Relaxed structures from a DFT study of an O vacancy near the interface of amorphous HfO2 on amorphous In2O3

They can include metastable forms and reference structures, such as a clean host or a free molecule. Learned potentials proposed many of the starting structures, and made any amorphous part.

A periodic cell (Hf40In52O157, charge +2), relaxed in r2SCAN:
249
Lattice="11 0 0 0 11 0 0 0 26.2338" pbc="T T T"
O 10.893 9.429 0.044
O 7.768 3.724 0.062
O 9.492 7.006 0.195
Hf 7.722 8.096 0.215
O 5.833 9.395 0.318
Hf 5.767 5.389 0.389
O 1.032 0.787 0.509
O 4.046 6.36 0.483
In 9.743 0.135 0.614
In 1.958 5.668 0.592
O 7.679 0.914 0.785
O 2.682 3.626 0.919
O 10.898 4.632 0.89
O 2.766 9.782 1.044
In 0.775 2.733 1.264
In 4.13 8.27 1.263
In 5.728 0.298 1.43
O 3.802 1.259 1.561
O 6.744 6.965 1.619
O 8.754 9.305 1.658
O 9.914 1.884 1.852
O 1.801 7.378 1.962
In 10.934 8.389 1.959
In 7.958 2.811 2.08
O 5.468 4.658 2.263
In 2.135 0.152 2.457
In 4.186 3.047 2.585
O 6.081 2.014 2.751
In 10.406 5.157 3.015
O 8.354 4.66 3.101
O 1.582 4.985 3.097
O 1.399 2.004 3.202
O 0.344 10.134 3.2
O 4.417 7.739 3.327
O 5.798 10.239 3.289
In 7.616 9.212 3.364
In 6.688 5.96 3.452
O 10.346 7.164 3.602
In 2.57 6.74 3.802
In 10.403 1.435 3.904
O 8.401 2.042 4.099
O 10.59 3.571 4.474
O 7.537 7.551 4.484
O 2.849 10.742 4.463
In 6.594 1.013 4.573
O 3.771 2.83 4.596
In 1.72 3.688 4.733
In 4.427 9.291 4.839
O 8.047 10.465 4.923
In 1.071 9.813 5.315
O 6.502 5.229 5.397
O 3.091 5.4 5.411
O 2.414 8.153 5.369
In 8.523 3.675 5.481
In 9.359 7.346 5.528
O 10.684 0.462 5.688
O 5.157 0.176 5.942
O 6.655 2.648 6.04
In 4.841 4.09 5.981
In 3.213 1.157 6.059
O 9.513 5.42 6.121
O 10.592 8.795 6.43
O 1.667 2.692 6.559
O 4.97 8.245 6.626
In 9.003 10.261 6.705
In 6.41 6.617 7.024
In 3.113 6.838 7.049
O 8.058 7.974 7.203
O 1.934 10.948 7.326
O 4.207 2.562 7.376
O 9.551 2.939 7.382
In 0.22 1.489 7.515
In 6 1.451 7.622
In 10.685 4.869 7.735
O 4.732 5.445 7.669
O 7.412 10.865 7.998
O 1.77 5.156 8.092
In 5.83 9.434 8.26
O 10.165 10.887 8.38
O 2.109 7.879 8.509
In 2.826 3.469 8.63
O 7.55 5.207 8.552
In 0.257 8.906 8.614
O 10.526 6.766 8.676
O 4.603 0.094 8.772
O 6.114 7.552 9.087
In 8.468 7.102 9.177
In 8.543 3.33 9.322
In 2.559 0.157 9.44
O 1.424 2.02 9.36
O 6.532 2.441 9.399
O 10.41 4.202 9.708
In 5.906 4.708 9.816
O 9.478 8.878 9.84
In 1.459 6.31 9.882
In 8.613 10.785 9.992
O 4.018 4.015 10.22
O 1.293 9.823 10.348
O 6.488 9.961 10.445
In 5.526 0.883 10.636
O 9.242 1.734 10.633
In 0.28 2.868 11.064
O 3.237 7.198 11.123
In 5.731 7.935 11.133
O 3.551 0.894 11.208
O 7.663 4.202 11.208
O 7.875 7.241 11.239
O 1.611 4.708 11.437
O 0.396 7.147 11.495
O 5.638 5.879 11.618
In 9.606 8.249 11.905
In 1.892 8.62 11.945
In 3.638 5.278 12.008
O 8.795 10.245 12.117
O 6.588 1.145 12.357
In 8.147 2.566 12.383
In 7.612 5.736 12.717
O 1.009 1.722 12.754
O 10.133 3.701 12.765
In 3.101 2.036 12.866
In 0.171 5.523 12.943
O 5.707 8.694 13.091
O 4.341 3.623 13.167
O 0.124 9.072 13.322
In 6.989 10.298 13.268
O 9.425 6.755 13.46
O 3.067 9.071 13.557
In 10.103 10.832 13.656
O 9.179 1.637 13.99
O 7.114 3.481 14.128
O 3.933 6.078 14.158
O 1.415 4.124 14.252
Hf 0.095 2.684 14.529
O 6.647 6.01 14.549
O 3.633 0.977 14.567
O 0.762 6.549 14.731
Hf 4.455 8.098 14.732
O 8.726 9.374 14.685
Hf 5.314 4.317 14.821
In 2.168 10.463 14.806
O 6.831 0.387 15.129
O 0.43 0.582 15.13
Hf 10.409 8.003 15.182
Hf 2.358 5.543 15.527
Hf 7.891 2.261 15.614
O 9.618 3.656 15.624
O 6.165 8.46 15.749
O 1.141 8.9 15.743
O 3.507 3.88 15.933
O 3.804 9.774 16.08
Hf 4.86 0.643 16.202
O 5.843 2.638 16.254
O 9.179 6.549 16.277
O 3.297 7.229 16.32
Hf 7.101 6.85 16.418
Hf 8.018 10.096 16.513
O 9.084 0.853 16.57
O 0.851 2.483 16.573
O 5.641 5.385 16.701
O 9.978 9.376 16.914
Hf 9.355 4.746 17.283
Hf 0.04 0.826 17.406
O 1.671 5.099 17.38
Hf 2.234 8.579 17.387
O 7.987 3.256 17.476
O 6.196 10.74 17.473
O 3.594 1.202 17.619
Hf 2.507 3.166 17.651
O 7.75 8.391 17.747
O 1.453 10.46 17.899
Hf 6.184 4.014 18.004
O 0.624 7.524 18.122
O 7.598 5.64 18.227
O 4.341 3.467 18.563
O 10.555 4.473 18.806
Hf 9.889 8.645 18.825
O 8.438 10.4 18.83
O 1.44 1.721 18.958
O 10.024 1.595 19.059
Hf 6.526 9.71 19.139
O 3.138 9.091 19.202
Hf 2.873 0.197 19.375
Hf 1.161 5.855 19.366
O 5.791 7.881 19.378
O 3.102 6.295 19.569
O 2.076 3.929 19.659
O 9.02 7.206 19.892
O 4.932 10.794 19.895
O 6.095 4.479 20.078
Hf 0.186 2.965 20.158
Hf 7.111 6.416 20.184
O 10.458 9.92 20.27
Hf 8.916 0.609 20.456
Hf 4.044 3.707 20.535
Hf 3.983 7.697 20.5
O 7.189 1.817 20.621
O 0.467 7.436 20.639
O 3.605 1.738 20.817
O 7.154 10.261 21.086
O 0.228 4.912 21.221
O 1.886 10.775 21.218
O 8.383 5.148 21.275
O 9.55 2.506 21.393
Hf 5.592 0.808 21.53
O 5.445 6.656 21.471
Hf 0.816 9.104 21.729
Hf 9.867 6.53 21.831
Hf 7.424 3.509 21.854
O 3.143 4.727 22.014
O 7.776 7.604 22
O 2.752 8.1 22.039
O 1.025 2.497 22.059
O 5.346 2.872 22.155
O 9.317 0.143 22.415
O 9.997 8.518 22.644
O 4.259 10.913 22.727
Hf 2.455 1.072 22.805
Hf 8.048 9.559 22.902
Hf 1.285 4.448 23.065
O 6.429 4.801 23.209
O 0.677 6.467 23.185
Hf 10.209 1.82 23.331
Hf 6.416 6.824 23.335
O 6.787 0.345 23.57
O 8.199 2.816 23.562
Hf 4.418 4.412 23.634
O 6.16 8.855 23.648
O 0.797 0.596 23.846
O 2.995 2.818 23.814
O 1.134 9.019 23.837
O 9.262 6.234 23.878
O 4.491 6.462 23.875
Hf 2.591 7.301 23.991
O 10.795 3.658 24.24
Hf 5.017 10.291 24.534
O 2.493 5.204 24.558
Hf 10.472 7.829 24.676
O 3.143 0.431 24.818
O 8.61 9.012 24.823
O 3.499 8.891 24.954
O 9.313 1.12 25.058
Hf 7.4 1.776 25.097
O 6.845 6.59 25.362
O 5.029 3.85 25.518
In 9.413 4.865 25.496
Hf 1.74 10.147 25.496
O 5.481 1.078 25.617
O 1.24 7.247 25.61
In 3.599 2.218 25.82

A periodic cell (Hf40In52O157), relaxed in r2SCAN:
249
Lattice="11 0 0 0 11 0 0 0 26.2338" pbc="T T T"
O 7.782 3.675 0.022
O 10.89 9.414 0.029
O 9.47 6.996 0.179
Hf 7.71 8.096 0.216
O 5.817 9.395 0.288
Hf 5.707 5.423 0.372
O 1.014 0.782 0.494
O 4.001 6.398 0.457
In 9.741 0.13 0.618
In 1.923 5.68 0.677
O 7.67 0.896 0.768
O 2.66 3.631 0.898
O 10.868 4.634 0.888
O 2.772 9.795 1.026
In 0.755 2.734 1.259
In 4.118 8.276 1.331
In 5.713 0.297 1.42
O 3.787 1.264 1.538
O 6.691 6.982 1.596
O 8.742 9.301 1.64
O 9.894 1.884 1.845
O 1.823 7.427 2.001
In 10.928 8.402 1.975
In 7.938 2.815 2.07
O 5.442 4.663 2.226
In 2.132 0.153 2.459
In 4.165 3.05 2.583
O 6.062 2.014 2.734
In 10.359 5.162 3.039
O 8.297 4.672 3.087
O 1.56 4.999 3.067
O 1.382 2.005 3.187
O 0.322 10.155 3.186
O 5.758 10.226 3.268
In 6.614 5.986 3.448
O 4.426 7.684 3.37
In 7.601 9.235 3.359
O 10.321 7.179 3.598
In 10.378 1.44 3.909
In 2.544 6.734 3.853
O 8.368 2.045 4.084
O 10.572 3.572 4.478
O 7.489 7.566 4.467
O 2.836 10.709 4.457
In 6.552 1.011 4.573
O 3.757 2.805 4.591
In 1.709 3.677 4.717
In 4.42 9.264 4.88
O 8.024 10.483 4.919
In 1.045 9.805 5.311
In 8.427 3.689 5.44
O 6.456 5.223 5.39
O 3.051 5.375 5.432
O 2.383 8.135 5.428
In 9.308 7.38 5.527
O 10.664 0.459 5.69
O 5.142 0.148 5.962
O 6.615 2.635 6.043
In 4.802 4.075 5.987
O 9.421 5.428 6.033
In 3.196 1.126 6.068
O 10.574 8.797 6.446
O 1.656 2.651 6.534
O 4.917 8.219 6.683
In 8.982 10.265 6.707
In 6.369 6.603 7.033
In 3.06 6.817 7.125
O 7.993 8.013 7.195
O 4.191 2.537 7.39
O 9.531 2.943 7.389
O 1.917 10.915 7.36
In 0.214 1.48 7.518
In 10.634 4.832 7.585
In 5.993 1.451 7.656
O 4.697 5.414 7.698
O 1.707 5.117 8.013
O 7.407 10.872 8.02
In 5.836 9.416 8.287
O 10.154 10.893 8.391
O 7.546 5.197 8.548
In 2.828 3.49 8.62
O 10.41 6.734 8.57
In 0.273 8.929 8.617
O 2.026 7.755 8.672
O 4.61 0.083 8.821
O 6.126 7.529 9.123
In 8.402 7.136 9.18
In 8.572 3.364 9.329
O 1.424 2.043 9.374
O 6.543 2.443 9.442
In 2.566 0.19 9.464
O 10.49 4.282 9.684
In 5.91 4.684 9.812
In 1.095 6.117 9.82
O 9.509 8.863 9.844
In 8.613 10.784 9.976
O 4.003 4.033 10.229
O 1.271 9.89 10.398
O 6.52 9.947 10.473
O 9.3 1.756 10.642
In 5.543 0.856 10.683
In 0.276 2.881 11.046
O 7.749 4.211 11.208
In 5.682 7.929 11.185
O 3.558 0.915 11.254
O 7.885 7.287 11.273
O 3.533 7.359 11.277
O 1.624 4.728 11.468
O 0.462 7.158 11.516
O 5.703 5.821 11.638
In 9.647 8.258 11.907
In 1.992 8.615 11.874
In 3.664 5.325 11.968
O 8.89 10.277 12.103
O 6.649 1.109 12.384
In 8.163 2.566 12.389
O 0.945 1.631 12.737
In 7.646 5.75 12.705
O 10.176 3.699 12.778
In 3.091 2.061 12.893
In 0.198 5.525 12.984
O 4.329 3.65 13.171
O 5.76 8.721 13.16
In 10.434 0.05 13.267
O 0.137 9.105 13.326
In 7.124 10.271 13.311
O 9.467 6.759 13.456
O 3.059 9.095 13.577
O 9.207 1.61 13.987
O 7.12 3.486 14.119
O 3.961 6.083 14.174
O 1.449 4.078 14.257
O 3.622 1.011 14.594
Hf 0.08 2.695 14.583
O 6.697 6.016 14.551
Hf 4.463 8.11 14.716
O 8.658 9.272 14.735
Hf 5.325 4.339 14.807
O 0.774 6.549 14.75
In 2.178 10.466 14.84
O 6.849 0.404 15.148
O 0.437 0.588 15.119
Hf 10.41 8.07 15.149
Hf 2.374 5.552 15.533
Hf 7.895 2.263 15.599
O 9.624 3.688 15.616
O 6.102 8.437 15.833
O 1.154 8.892 15.76
O 3.524 3.889 15.944
O 3.81 9.79 16.098
Hf 4.874 0.645 16.202
O 5.853 2.65 16.251
O 9.223 6.578 16.292
O 3.296 7.228 16.329
Hf 7.124 6.869 16.401
Hf 8.053 10.126 16.505
O 9.088 0.897 16.588
O 0.836 2.48 16.599
O 5.657 5.402 16.69
O 10.032 9.485 16.933
Hf 9.367 4.774 17.283
Hf 0.036 0.786 17.397
O 1.672 5.098 17.378
Hf 2.244 8.568 17.4
O 7.996 3.279 17.458
O 6.21 10.746 17.474
O 3.618 1.212 17.628
Hf 2.514 3.163 17.647
O 7.812 8.411 17.741
O 1.493 10.461 17.895
Hf 6.192 4.027 17.985
O 0.623 7.532 18.142
O 7.609 5.656 18.22
O 4.351 3.479 18.556
O 10.559 4.472 18.806
Hf 9.882 8.65 18.807
O 8.441 10.418 18.837
O 1.458 1.712 18.963
O 10.046 1.577 19.061
Hf 6.537 9.711 19.129
O 3.158 9.089 19.209
Hf 2.89 0.194 19.374
Hf 1.166 5.853 19.37
O 5.812 7.877 19.368
O 2.088 3.928 19.648
O 3.103 6.311 19.553
O 9.037 7.201 19.889
O 4.949 10.788 19.901
Hf 0.202 2.954 20.148
O 6.113 4.473 20.069
Hf 7.125 6.414 20.181
O 10.464 9.901 20.264
Hf 8.926 0.607 20.456
Hf 4.063 3.687 20.529
Hf 3.995 7.695 20.504
O 7.199 1.807 20.616
O 0.489 7.419 20.659
O 3.61 1.728 20.817
O 7.166 10.25 21.08
O 0.241 4.903 21.213
O 1.892 10.76 21.212
O 8.399 5.14 21.264
O 9.56 2.502 21.385
Hf 5.615 0.788 21.549
O 5.456 6.65 21.463
Hf 0.825 9.091 21.735
Hf 7.436 3.502 21.842
Hf 9.877 6.521 21.831
O 1.034 2.486 22.045
O 3.158 4.719 21.987
O 7.784 7.598 21.991
O 2.762 8.082 22.045
O 5.36 2.859 22.147
O 9.325 0.134 22.409
O 10.001 8.511 22.642
O 4.255 10.9 22.717
Hf 2.463 1.062 22.795
Hf 8.051 9.554 22.897
Hf 1.295 4.437 23.059
O 6.436 4.795 23.187
O 0.673 6.451 23.19
Hf 10.212 1.813 23.327
Hf 6.431 6.817 23.334
O 6.781 0.338 23.539
O 8.204 2.798 23.543
Hf 4.421 4.411 23.619
O 6.155 8.849 23.627
O 0.799 0.582 23.829
O 3.001 2.813 23.792
O 1.131 8.997 23.842
O 9.253 6.224 23.865
O 4.506 6.459 23.871
Hf 2.592 7.284 24.01
O 10.8 3.649 24.222
O 2.512 5.195 24.521
Hf 5.012 10.275 24.538
Hf 10.467 7.817 24.683
O 3.14 0.433 24.806
O 8.598 8.999 24.811
O 3.489 8.895 24.931
O 9.314 1.103 25.046
Hf 7.403 1.78 25.103
O 6.847 6.577 25.352
O 5.024 3.86 25.501
In 9.408 4.859 25.495
Hf 1.737 10.15 25.492
O 5.479 1.082 25.591
O 1.229 7.209 25.62
In 3.594 2.224 25.812

A periodic cell (Hf40In52O157), relaxed in r2SCAN:
249
Lattice="11 0 0 0 11 0 0 0 26.2338" pbc="T T T"
O 9.46 7.165 0.319
Hf 7.628 8.117 0.258
O 5.742 9.408 0.309
Hf 5.564 5.473 0.399
O 0.946 0.81 0.487
O 3.844 6.381 0.53
O 10.789 4.588 0.625
In 9.726 0.155 0.659
O 7.661 0.786 0.715
In 1.741 5.653 0.682
O 2.549 3.637 0.827
O 2.767 9.877 1.01
In 0.654 2.787 1.186
In 5.665 0.293 1.413
In 3.964 8.263 1.368
O 3.779 1.336 1.613
O 6.492 7.104 1.678
O 8.63 9.315 1.726
O 9.805 1.924 1.909
O 1.621 7.54 1.88
In 10.683 8.356 1.878
In 7.894 2.872 2.012
O 5.589 4.577 2.196
In 2.06 0.211 2.413
O 6.145 1.958 2.675
O 8.364 4.793 2.738
In 4.211 3.049 2.791
O 1.263 5.061 2.848
O 0.185 10.201 3.043
O 1.273 2.023 3.134
O 5.604 10.223 3.336
In 10.227 5.248 3.413
In 6.711 5.899 3.434
O 4.019 7.663 3.403
In 7.437 9.24 3.404
In 1.945 6.914 3.816
O 10.513 7.352 3.827
In 10.308 1.648 3.962
O 8.293 2.27 4.221
In 1.938 3.678 4.432
O 7.529 7.517 4.41
O 2.65 10.738 4.486
In 6.398 1.028 4.624
O 10.79 3.597 4.743
O 4.461 2.034 4.768
In 4.171 9.178 4.848
O 7.921 10.572 4.921
In 0.75 9.798 5.048
O 6.436 5.019 5.41
O 2.163 8.293 5.439
O 9.295 5.429 5.494
O 1.669 5.625 5.513
O 10.66 0.592 5.702
In 8.246 3.661 5.761
In 9.181 7.442 5.76
In 4.878 3.679 5.98
In 3.193 0.933 6.194
O 5.054 10.701 6.25
O 6.692 2.399 6.39
O 1.837 2.635 6.388
O 10.366 9.011 6.479
O 4.635 7.921 6.585
In 10.977 4.823 6.693
In 8.957 10.598 6.687
In 2.724 6.809 6.996
In 6.056 6.378 7.141
O 7.621 7.883 7.128
O 4.248 5.214 7.267
O 9.682 3.167 7.422
In 0.346 1.643 7.531
O 4.181 2.33 7.592
O 1.861 10.958 7.64
In 5.672 9.342 7.9
In 5.967 1.336 8.011
O 10.029 6.392 7.972
O 1.564 5.059 8.085
O 7.387 10.74 8.11
O 10.103 0.168 8.405
O 1.677 7.752 8.522
In 0.431 9.396 8.545
In 2.936 3.661 8.604
O 7.326 5.117 8.574
In 8.304 7.175 9.022
O 5.964 7.638 9.075
O 4.672 10.914 9.1
O 1.474 2.208 9.375
In 8.79 3.586 9.367
In 0.54 6.198 9.483
O 9.639 8.818 9.631
In 2.656 0.408 9.668
O 6.596 2.351 9.713
In 8.63 10.809 10.004
O 10.486 4.495 10.11
O 4.067 4.287 10.164
In 6.067 4.457 10.183
O 1.37 9.989 10.444
O 9.358 1.856 10.609
O 6.683 9.997 10.851
In 5.55 0.803 10.978
In 0.362 2.882 11.132
O 7.984 7.284 11.117
In 5.711 8.001 11.149
O 3.607 7.426 11.225
O 7.865 4.263 11.305
O 3.579 1.224 11.38
O 0.536 7.06 11.376
O 5.784 5.909 11.715
O 1.806 4.469 11.757
In 9.759 8.235 11.763
In 2.022 8.575 11.842
In 3.701 5.428 11.973
O 9.078 10.253 12.018
In 8.302 2.584 12.442
O 6.795 1.148 12.538
In 7.699 5.877 12.73
O 0.928 1.551 12.772
O 10.234 3.663 12.909
In 0.264 5.469 12.899
In 2.966 2.374 13.078
O 4.524 3.704 13.116
O 5.868 8.638 13.183
O 0.242 9.002 13.243
In 7.244 10.212 13.233
O 9.54 6.783 13.368
In 10.487 10.945 13.36
O 3.151 9.081 13.524
O 9.264 1.529 14.025
O 7.227 3.465 14.178
O 3.988 6.092 14.155
O 1.609 3.864 14.332
O 3.641 1.055 14.593
Hf 0.109 2.614 14.641
O 6.75 6.001 14.576
O 0.808 6.413 14.703
Hf 4.536 8.099 14.712
O 8.797 9.313 14.653
Hf 5.433 4.307 14.807
In 2.267 10.447 14.795
Hf 10.467 7.998 15.115
O 6.896 0.324 15.153
O 0.5 0.511 15.167
Hf 2.45 5.496 15.528
Hf 7.934 2.181 15.623
O 9.67 3.608 15.667
O 1.214 8.827 15.693
O 6.208 8.421 15.822
O 3.623 3.861 15.947
O 3.878 9.754 16.048
Hf 4.922 0.622 16.179
O 5.904 2.593 16.255
O 9.242 6.521 16.253
O 3.359 7.185 16.331
Hf 7.161 6.823 16.448
Hf 8.082 10.05 16.487
O 9.134 0.808 16.602
O 0.876 2.418 16.64
O 5.711 5.357 16.712
O 10.05 9.345 16.905
Hf 9.385 4.723 17.291
Hf 0.08 0.73 17.418
O 1.742 5.047 17.367
Hf 2.264 8.507 17.378
O 8.029 3.213 17.486
O 6.244 10.704 17.477
O 3.652 1.149 17.62
Hf 2.571 3.106 17.645
O 7.838 8.351 17.76
O 1.518 10.389 17.884
Hf 6.237 3.977 18.006
O 0.659 7.464 18.11
O 7.654 5.604 18.253
O 4.403 3.406 18.564
O 10.605 4.428 18.778
Hf 9.917 8.593 18.82
O 8.478 10.356 18.824
O 1.495 1.643 18.973
O 10.07 1.532 19.052
Hf 6.564 9.657 19.121
O 3.185 9.027 19.182
Hf 2.922 0.13 19.372
Hf 1.202 5.804 19.359
O 5.829 7.821 19.375
O 2.127 3.871 19.627
O 3.131 6.268 19.564
O 9.029 7.184 19.918
O 4.965 10.711 19.914
Hf 0.231 2.902 20.129
O 6.129 4.443 20.089
Hf 7.126 6.379 20.226
O 10.489 9.879 20.257
Hf 8.94 0.563 20.443
Hf 4.094 3.63 20.533
Hf 4.008 7.66 20.516
O 7.206 1.763 20.609
O 0.472 7.404 20.62
O 3.644 1.67 20.814
O 7.183 10.202 21.066
O 0.271 4.873 21.167
O 1.92 10.704 21.208
O 8.425 5.1 21.291
O 9.582 2.451 21.359
O 5.458 6.631 21.506
Hf 5.63 0.737 21.555
Hf 0.825 9.061 21.735
Hf 7.441 3.46 21.841
Hf 9.888 6.496 21.837
O 1.068 2.436 22.001
O 3.19 4.693 21.959
O 7.776 7.549 22.02
O 2.75 8.037 22.045
O 5.377 2.815 22.15
O 9.316 0.085 22.399
O 9.98 8.483 22.648
O 4.251 10.869 22.728
Hf 2.49 1.043 22.788
Hf 8.027 9.518 22.897
Hf 1.309 4.408 23.005
O 0.641 6.414 23.145
O 6.443 4.766 23.198
Hf 10.223 1.755 23.299
Hf 6.44 6.784 23.39
O 6.767 0.294 23.518
O 8.216 2.748 23.523
Hf 4.414 4.394 23.625
O 6.118 8.815 23.642
O 0.818 0.539 23.809
O 3.01 2.795 23.778
O 1.104 8.967 23.838
O 9.21 6.226 23.927
O 4.517 6.44 23.946
Hf 2.56 7.258 24.012
O 10.788 3.604 24.091
O 2.498 5.184 24.457
Hf 4.977 10.252 24.561
Hf 10.416 7.827 24.713
O 3.129 0.444 24.825
O 8.516 8.971 24.822
O 3.44 8.884 24.944
O 9.35 1.086 25.038
Hf 7.409 1.706 25.088
In 9.355 4.699 25.35
O 6.839 6.537 25.436
O 4.971 3.895 25.529
Hf 1.693 10.17 25.461
O 5.456 1.082 25.59
O 1.165 7.173 25.575
In 3.568 2.247 25.857
O 7.781 3.534 26.165
O 10.837 9.468 26.211

A periodic cell (Hf40In52O157, charge +1, net moment 1 μB), relaxed in r2SCAN:
249
Lattice="11 0 0 0 11 0 0 0 26.2338" pbc="T T T"
O 7.758 3.687 0.048
O 10.879 9.405 0.038
O 9.472 6.989 0.195
Hf 7.701 8.079 0.215
O 5.812 9.374 0.31
Hf 5.728 5.384 0.381
O 1.009 0.766 0.506
O 4.014 6.359 0.474
In 9.729 0.114 0.62
In 1.928 5.655 0.636
O 7.659 0.887 0.779
O 2.655 3.61 0.913
O 10.864 4.615 0.896
O 2.758 9.767 1.039
In 0.748 2.715 1.266
In 4.11 8.25 1.307
In 5.703 0.278 1.427
O 3.776 1.242 1.552
O 6.706 6.953 1.61
O 8.732 9.287 1.649
O 9.888 1.865 1.854
O 1.797 7.38 1.989
In 10.91 8.366 1.961
In 7.929 2.789 2.075
O 5.44 4.638 2.245
In 2.117 0.129 2.461
In 4.162 3.027 2.585
O 6.054 1.99 2.747
In 10.36 5.138 3.04
O 8.299 4.637 3.115
O 1.546 4.969 3.086
O 1.372 1.98 3.198
O 0.317 10.115 3.191
O 5.754 10.21 3.282
O 4.403 7.684 3.361
In 7.588 9.205 3.357
In 6.622 5.957 3.454
O 10.305 7.154 3.603
In 2.535 6.712 3.838
In 10.372 1.42 3.914
O 8.362 2.013 4.092
O 10.562 3.549 4.489
O 7.477 7.545 4.477
O 2.822 10.692 4.466
In 6.548 0.983 4.578
O 3.748 2.788 4.593
In 1.7 3.654 4.723
In 4.406 9.248 4.875
O 8.017 10.449 4.92
In 1.031 9.775 5.301
In 8.425 3.666 5.435
O 6.447 5.206 5.396
O 3.046 5.359 5.424
O 2.371 8.111 5.419
In 9.296 7.355 5.53
O 10.659 0.433 5.691
O 5.13 0.133 5.963
O 6.609 2.615 6.043
In 4.794 4.057 5.984
O 9.41 5.405 6.044
In 3.185 1.106 6.07
O 10.561 8.773 6.443
O 1.647 2.627 6.535
O 4.908 8.209 6.678
In 8.975 10.245 6.706
In 6.354 6.584 7.039
In 3.047 6.795 7.111
O 7.985 7.985 7.198
O 4.179 2.521 7.388
O 9.522 2.918 7.388
O 1.909 10.899 7.365
In 0.207 1.456 7.52
In 10.616 4.811 7.598
In 5.979 1.432 7.654
O 4.677 5.401 7.685
O 1.69 5.091 8.009
O 7.396 10.854 8.009
In 5.828 9.4 8.288
O 10.143 10.87 8.389
O 7.528 5.175 8.549
In 2.818 3.474 8.622
O 10.402 6.713 8.575
In 0.261 8.905 8.62
O 2.014 7.732 8.651
O 4.598 0.066 8.817
O 6.109 7.51 9.119
In 8.392 7.112 9.183
In 8.559 3.339 9.33
O 1.413 2.025 9.37
O 6.531 2.418 9.438
In 2.556 0.173 9.466
O 10.472 4.255 9.684
In 5.907 4.659 9.832
In 1.098 6.101 9.819
O 9.496 8.843 9.839
In 8.601 10.763 9.979
O 3.994 4.025 10.221
O 1.272 9.856 10.383
O 6.509 9.928 10.453
O 9.282 1.735 10.633
In 5.53 0.834 10.684
In 0.262 2.859 11.05
O 3.544 0.914 11.245
O 7.729 4.189 11.204
In 5.667 7.907 11.184
O 3.509 7.338 11.266
O 7.872 7.261 11.268
O 1.613 4.708 11.457
O 0.446 7.137 11.508
O 5.689 5.805 11.642
In 9.632 8.237 11.907
In 1.972 8.595 11.887
In 3.65 5.309 11.975
O 8.876 10.257 12.098
O 6.643 1.085 12.375
In 8.151 2.548 12.391
O 0.929 1.611 12.735
In 7.632 5.729 12.712
O 10.16 3.682 12.769
In 3.07 2.047 12.898
In 0.184 5.506 12.983
O 5.748 8.708 13.146
O 4.316 3.632 13.164
In 10.4 0.014 13.305
O 0.135 9.082 13.314
In 7.114 10.254 13.319
O 9.452 6.741 13.453
O 3.054 9.084 13.574
O 9.195 1.597 13.987
O 7.109 3.471 14.113
O 1.437 4.063 14.248
O 3.946 6.069 14.169
O 3.612 0.995 14.591
Hf 0.069 2.679 14.584
O 6.68 6.001 14.552
O 0.761 6.533 14.745
Hf 4.454 8.098 14.719
O 8.672 9.286 14.721
Hf 5.311 4.323 14.808
In 2.172 10.452 14.844
O 6.839 0.392 15.147
O 0.429 0.573 15.122
Hf 10.4 8.051 15.155
Hf 2.362 5.538 15.534
Hf 7.884 2.251 15.602
O 9.612 3.674 15.613
O 6.109 8.432 15.814
O 1.143 8.877 15.756
O 3.509 3.875 15.94
O 3.805 9.774 16.096
Hf 4.864 0.633 16.205
O 5.842 2.638 16.249
O 9.207 6.564 16.289
O 3.287 7.215 16.325
Hf 7.111 6.854 16.406
Hf 8.042 10.112 16.507
O 9.078 0.883 16.589
O 0.824 2.469 16.598
O 5.644 5.387 16.69
O 10.017 9.459 16.933
Hf 9.356 4.76 17.284
Hf 0.025 0.778 17.404
O 1.662 5.086 17.379
Hf 2.231 8.554 17.401
O 7.985 3.266 17.458
O 6.201 10.734 17.475
O 3.604 1.2 17.627
Hf 2.502 3.15 17.651
O 7.794 8.398 17.743
O 1.481 10.448 17.891
Hf 6.18 4.014 17.989
O 0.613 7.518 18.142
O 7.598 5.642 18.222
O 4.337 3.469 18.559
O 10.546 4.46 18.809
Hf 9.87 8.637 18.812
O 8.431 10.402 18.841
O 1.443 1.7 18.963
O 10.031 1.566 19.067
Hf 6.526 9.699 19.132
O 3.143 9.075 19.21
Hf 2.876 0.182 19.373
Hf 1.154 5.84 19.373
O 5.799 7.866 19.373
O 3.094 6.291 19.562
O 2.073 3.914 19.654
O 9.024 7.188 19.894
O 4.935 10.778 19.898
O 6.099 4.462 20.073
Hf 0.186 2.943 20.154
Hf 7.112 6.401 20.184
O 10.454 9.89 20.268
Hf 8.912 0.595 20.462
Hf 4.047 3.684 20.532
Hf 3.983 7.681 20.504
O 7.186 1.797 20.624
O 0.475 7.406 20.661
O 3.601 1.72 20.818
O 7.149 10.24 21.088
O 0.226 4.89 21.222
O 1.882 10.751 21.216
O 8.383 5.13 21.274
O 9.546 2.491 21.394
Hf 5.594 0.784 21.54
O 5.444 6.636 21.468
Hf 0.812 9.081 21.733
Hf 9.865 6.51 21.834
Hf 7.422 3.491 21.851
O 3.141 4.707 22.003
O 7.771 7.586 21.999
O 2.752 8.075 22.046
O 1.019 2.474 22.054
O 5.344 2.852 22.152
O 9.312 0.122 22.417
O 9.991 8.498 22.646
O 4.249 10.892 22.725
Hf 2.447 1.05 22.801
Hf 8.04 9.54 22.901
Hf 1.281 4.425 23.066
O 6.423 4.782 23.202
O 0.665 6.441 23.195
Hf 10.2 1.801 23.333
Hf 6.413 6.804 23.335
O 6.775 0.325 23.561
O 8.19 2.792 23.558
Hf 4.41 4.394 23.628
O 6.148 8.835 23.642
O 0.787 0.572 23.84
O 2.987 2.799 23.805
O 1.124 8.99 23.842
O 9.247 6.213 23.878
O 4.489 6.443 23.874
Hf 2.582 7.275 24.002
O 10.788 3.637 24.236
O 2.492 5.182 24.545
Hf 5.002 10.265 24.538
Hf 10.46 7.807 24.683
O 3.128 0.414 24.814
O 8.593 8.988 24.82
O 3.484 8.876 24.945
O 9.302 1.097 25.058
Hf 7.388 1.758 25.101
O 6.836 6.564 25.359
O 5.013 3.835 25.512
In 9.398 4.844 25.499
Hf 1.728 10.129 25.497
O 5.466 1.061 25.608
O 1.226 7.214 25.621
In 3.582 2.203 25.818
